Relaxed structures from a DFT study of gaseous GeMe3(SiCl3); name: trimethyl(trichlorosilyl)germane

They can include metastable forms and fragments. An ion may have rearranged or come apart. Learned potentials proposed many of the starting structures.

The neutral form of GeMe3(SiCl3) (3 C, 3 Cl, 1 Ge, 9 H and 1 Si atoms, singlet), relaxed in ωB97X-D3(BJ):
17
pbc="F F F"
Ge -0.026 -0.001 0.207
C -1.178 -1.51 0.653
H -2.153 -1.411 0.154
H -1.344 -1.552 1.74
H -0.717 -2.456 0.333
C -0.855 1.694 0.698
H -1.017 1.737 1.786
H -0.213 2.538 0.407
H -1.828 1.807 0.196
C 1.735 -0.188 1.022
H 1.646 -0.194 2.119
H 2.388 0.648 0.73
H 2.209 -1.128 0.704
Cl -1.521 0.185 -3.108
Si 0.269 0.003 -2.132
Cl 1.457 1.558 -2.732
Cl 1.148 -1.731 -2.776

The cation of GeMe3(SiCl3) (3 C, 3 Cl, 1 Ge, 9 H and 1 Si atoms, charge +1, doublet), relaxed in ωB97X-D3(BJ):
17
pbc="F F F"
Ge 0.015 -0.446 0.106
C -0.804 -1.146 -1.491
H -0.842 -2.244 -1.384
H -0.211 -0.906 -2.384
H -1.831 -0.775 -1.609
C -1.045 -0.395 1.714
H -2.066 -0.046 1.508
H -1.101 -1.427 2.101
H -0.577 0.237 2.481
C 1.924 -0.631 0.292
H 2.442 -0.401 -0.65
H 2.126 -1.685 0.551
H 2.31 0.004 1.1
Cl 0.758 3.004 1.083
Si -0.074 2.136 -0.506
Cl 0.998 2.242 -2.181
Cl -2.023 2.48 -0.73

The anion of GeMe3(SiCl3) (3 C, 3 Cl, 1 Ge, 9 H and 1 Si atoms, charge -1, doublet), relaxed in ωB97X-D3(BJ):
17
pbc="F F F"
Ge -0.046 0.061 0.033
C -1.194 -1.431 0.593
H -2.206 -1.307 0.18
H -1.251 -1.486 1.693
H -0.786 -2.379 0.209
C -0.853 1.723 0.705
H -0.956 1.696 1.803
H -0.221 2.582 0.43
H -1.85 1.87 0.261
C 1.684 -0.171 0.933
H 1.548 -0.25 2.024
H 2.341 0.682 0.708
H 2.175 -1.086 0.567
Cl -1.887 -0.575 -2.827
Si 0.214 0.162 -2.319
Cl 2.034 1.551 -2.232
Cl 1.253 -1.639 -2.759

The neutral form of GeMe2(SiCl3) (2 C, 3 Cl, 1 Ge, 6 H and 1 Si atoms, doublet), relaxed in ωB97X-D3(BJ):
13
pbc="F F F"
Ge -0.317 -0.614 0.323
C -0.164 -1.225 -1.531
H -1.083 -1.739 -1.845
H -0.006 -0.353 -2.187
H 0.687 -1.911 -1.646
C -1.766 0.685 0.534
H -1.591 1.536 -0.145
H -1.806 1.06 1.566
H -2.734 0.228 0.282
Cl 2.197 1.995 -0.126
Si 1.713 0.352 1.003
Cl 1.618 0.965 2.948
Cl 3.252 -0.979 0.824

The cation of GeMe2(SiCl3) (2 C, 3 Cl, 1 Ge, 6 H and 1 Si atoms, charge +1, singlet), relaxed in ωB97X-D3(BJ):
13
pbc="F F F"
Ge 0.18 0.005 -0.004
C 1.051 1.087 1.307
H 2.137 1.122 1.142
H 0.814 0.747 2.325
H 0.65 2.112 1.193
C 1.035 -0.23 -1.696
H 0.31 -0.469 -2.487
H 1.722 -1.09 -1.59
H 1.636 0.652 -1.961
Cl -2.212 -1.224 2.354
Si -1.99 -0.878 0.395
Cl -2.24 -2.517 -0.727
Cl -3.092 0.682 -0.251

The anion of GeMe2(SiCl3) (2 C, 3 Cl, 1 Ge, 6 H and 1 Si atoms, charge -1, singlet), relaxed in ωB97X-D3(BJ):
13
pbc="F F F"
Ge -0.516 -1.034 0.561
C -0.143 -1.163 -1.433
H -1.033 -1.597 -1.922
H 0.066 -0.187 -1.903
H 0.707 -1.838 -1.633
C -1.662 0.645 0.501
H -1.278 1.412 -0.192
H -1.757 1.095 1.504
H -2.675 0.357 0.169
Cl 1.903 1.884 -0.281
Si 1.486 0.225 0.956
Cl 1.634 1.078 2.872
Cl 3.269 -0.876 0.802
